Relaxed structures: I41/a SrMoO4(001) on P63mc GaN(11-20)

1 cell of SrMoO4(001) on 1 of GaN(11-20), with [010] along [0001]; the film is strained by +2.2% and −3.9% in the plane and +0.6% along its normal. The learned potential PET-MAD placed the film on the substrate, for up to three pairs of terminations. DFT then relaxed up to 6 Å on each side of the interface, with the rest of the substrate held and the rest of the film rigid, and the same atoms of each slab alone.

The interface (24 Ga, 7 Mo, 24 N, 28 O and 7 Sr atoms), relaxed in r2SCAN+rVV10:
90
Lattice="5.1828 0 0 0 5.512 0 0 0 51.84" pbc="T T F"
N 3.25 0.934 6.546
N 0.658 4.575 6.547
Ga 5.057 0.725 6.775
Ga 2.465 4.783 6.773
N 0.642 1.835 8.134
Ga 2.592 1.857 8.095
N 3.233 3.675 8.133
Ga 5.181 3.653 8.095
N 3.223 0.927 9.723
N 0.632 4.583 9.723
Ga 5.177 0.911 9.751
Ga 2.586 4.6 9.751
N 0.639 1.837 11.318
Ga 2.591 1.837 11.318
Ga 0 3.675 11.318
N 3.23 3.675 11.318
Ga 0 0.919 12.909
N 3.23 0.919 12.909
N 0.639 4.593 12.909
Ga 2.591 4.593 12.909
N 0.639 1.837 14.5
Ga 2.591 1.837 14.5
Ga 0 3.675 14.5
N 3.23 3.675 14.5
Ga 0 0.919 16.091
N 3.23 0.919 16.091
N 0.639 4.593 16.091
Ga 2.591 4.593 16.091
N 0.639 1.837 17.682
Ga 2.591 1.837 17.682
Ga 0 3.675 17.682
N 3.23 3.675 17.682
Ga 0.001 0.917 19.282
N 3.232 0.915 19.263
N 0.639 4.593 19.268
Ga 2.59 4.593 19.265
Ga 2.593 1.84 20.839
N 3.225 3.674 20.84
Ga 5.174 3.667 20.845
N 0.637 1.825 20.892
N 3.237 0.902 22.422
N 0.637 4.574 22.44
Ga 0.005 0.893 22.508
Ga 2.586 4.589 22.456
Ga 2.544 1.905 23.886
Ga 5.095 3.562 23.916
N 3.216 3.681 23.987
N 0.643 1.779 24.162
O 0.502 4.681 25.438
O 3.47 1.443 25.52
Mo 5.01 0.698 26.154
Sr 2.537 3.633 26.491
O 1.038 1.595 27.066
O 4.065 5.441 27.468
O 3.881 2.776 28.41
O 1.228 4.297 28.491
Sr 2.504 0.824 29.334
Mo 5.091 3.578 29.426
O 0.652 2.263 30.361
O 4.301 4.854 30.378
O 3.259 2.3 31.352
O 1.7 4.837 31.355
Mo 2.478 3.566 32.325
Sr 5.069 0.81 32.357
O 1.253 2.776 33.333
O 3.704 4.354 33.331
O 1.254 0.019 34.365
O 3.704 1.597 34.364
Sr 5.07 3.566 35.341
Mo 2.478 0.811 35.373
O 1.699 2.081 36.343
O 3.26 5.058 36.346
O 4.292 2.081 37.339
O 0.667 5.056 37.336
Mo 5.069 0.81 38.309
Sr 2.477 3.566 38.34
O 3.844 0.02 39.316
O 1.113 1.598 39.315
O 3.833 2.796 40.37
O 1.122 4.334 40.368
Sr 2.477 0.81 41.329
Mo 5.069 3.567 41.373
O 0.677 2.284 42.319
O 4.275 4.849 42.319
O 3.313 2.262 43.336
O 1.639 4.866 43.328
Mo 2.473 3.564 44.247
Sr 5.067 0.808 44.287
O 1.303 2.725 45.245
O 3.635 4.41 45.247

The strained slab of I41/a SrMoO4(001) alone (7 Mo, 28 O and 7 Sr atoms), relaxed in r2SCAN+rVV10:
42
Lattice="5.1828 0 0 0 5.512 0 0 0 33.6" pbc="T T F"
O 4.251 1.951 6.896
O 0.682 5.065 6.896
Mo 5.058 0.751 7.887
Sr 2.466 3.507 7.874
O 1.148 1.595 8.826
O 3.784 5.419 8.825
O 3.818 2.721 9.864
O 1.116 4.293 9.864
Sr 2.466 0.751 10.827
Mo 5.058 3.507 10.858
O 0.641 2.23 11.825
O 4.295 4.787 11.822
O 3.248 2.24 12.825
O 1.689 4.777 12.829
Sr 5.057 0.75 13.83
Mo 2.466 3.506 13.798
O 1.242 2.715 14.806
O 3.693 4.294 14.805
O 3.692 1.537 15.837
O 1.243 5.471 15.839
Mo 2.467 0.751 16.846
Sr 5.058 3.506 16.814
O 1.688 2.021 17.816
O 3.249 4.997 17.82
O 4.28 2.021 18.812
O 0.656 4.996 18.809
Mo 5.058 0.75 19.782
Sr 2.466 3.506 19.814
O 1.101 1.538 20.788
O 3.833 5.471 20.79
O 3.822 2.735 21.843
O 1.111 4.273 21.841
Sr 2.465 0.75 22.802
Mo 5.057 3.507 22.846
O 0.666 2.223 23.792
O 4.263 4.789 23.792
O 3.301 2.201 24.809
O 1.628 4.806 24.801
Mo 2.462 3.504 25.721
Sr 5.056 0.747 25.761
O 1.291 2.664 26.718
O 3.624 4.35 26.72
